Relaxed structures: CdSe/Zn0.1875Cd0.0625Mg0.75Se on Zn0.125Cd0.875Se(001)

Each layer is strained to the substrate's lattice, and an alloy is one quasirandom cell.

A superlattice of the two layers (Cd25Mg18Se48Zn5), relaxed in r2SCAN:
96
Lattice="8.5659 0 0 0 8.5659 0 0 0 35.5232" pbc="T T T"
Cd 4.304 4.299 0.74
Cd 8.552 4.3 0.783
Cd 4.303 8.549 0.769
Cd 8.552 8.545 0.78
Se 2.157 4.297 2.301
Se 6.415 4.287 2.338
Se 2.148 8.553 2.312
Se 6.424 8.564 2.347
Cd 2.149 2.145 3.855
Cd 6.426 2.145 3.889
Cd 2.15 6.422 3.882
Cd 6.425 6.422 3.897
Se 0.014 2.144 5.429
Se 4.278 2.143 5.434
Se 0.009 6.424 5.44
Se 4.283 6.424 5.447
Cd 0.007 0.004 6.992
Cd 4.285 0.005 6.996
Cd 0.007 4.281 6.994
Cd 4.285 4.28 6.998
Se 2.145 0.001 8.556
Se 6.429 0.002 8.551
Se 2.145 4.284 8.555
Se 6.429 4.284 8.551
Cd 2.146 2.144 10.112
Cd 6.425 2.144 10.11
Cd 2.146 6.425 10.114
Cd 6.425 6.425 10.113
Se 0.003 2.145 11.663
Se 4.286 2.15 11.672
Se 0.003 6.425 11.669
Se 4.285 6.42 11.677
Cd 0.005 0.005 13.22
Cd 4.281 0.005 13.223
Cd 0.005 4.282 13.225
Cd 4.281 4.281 13.247
Se 2.142 0.015 14.782
Se 6.427 0.008 14.769
Se 2.131 4.272 14.803
Se 6.437 4.279 14.79
Cd 6.442 2.133 16.346
Cd 2.123 6.438 16.332
Cd 6.441 6.437 16.326
Cd 2.12 2.132 16.376
Se 4.296 2.16 17.904
Se 4.284 6.41 17.861
Se 8.562 6.486 17.915
Se 8.548 2.08 17.96
Mg 4.296 4.305 19.316
Mg 8.552 4.303 19.298
Mg 4.288 8.549 19.251
Zn 8.544 8.542 19.292
Se 2.085 8.565 20.605
Se 2.128 4.287 20.709
Se 6.47 8.509 20.659
Se 6.437 4.354 20.762
Mg 2.123 2.111 22.074
Mg 6.438 2.118 22.079
Mg 2.122 6.459 22.075
Zn 6.43 6.469 22.084
Se 4.336 6.439 23.432
Se 8.563 2.027 23.504
Se 4.281 2.135 23.471
Se 8.499 6.536 23.459
Mg 4.299 4.293 24.879
Cd 8.553 4.295 24.898
Zn 8.542 8.55 24.904
Mg 4.293 8.561 24.885
Se 2.077 8.556 26.245
Se 6.476 0 26.274
Se 2.195 4.282 26.371
Se 6.371 4.279 26.397
Mg 2.115 2.097 27.746
Mg 2.119 6.459 27.735
Mg 6.443 6.461 27.746
Mg 6.444 2.101 27.755
Se 4.278 6.445 29.127
Se 4.284 2.114 29.153
Se 8.557 2.074 29.22
Se 0 6.482 29.19
Mg 4.291 4.294 30.538
Mg 8.558 4.293 30.571
Mg 4.285 8.548 30.581
Zn 8.549 8.542 30.575
Se 2.074 8.562 31.921
Se 2.149 4.281 31.952
Se 6.418 4.336 31.992
Se 6.485 8.504 31.964
Mg 2.123 6.429 33.35
Zn 6.436 6.429 33.337
Mg 2.125 2.132 33.351
Mg 6.444 2.133 33.355
Se 4.286 2.126 34.736
Se 4.347 6.438 34.682
Se 8.496 6.418 34.716
Se 0.001 2.144 34.775
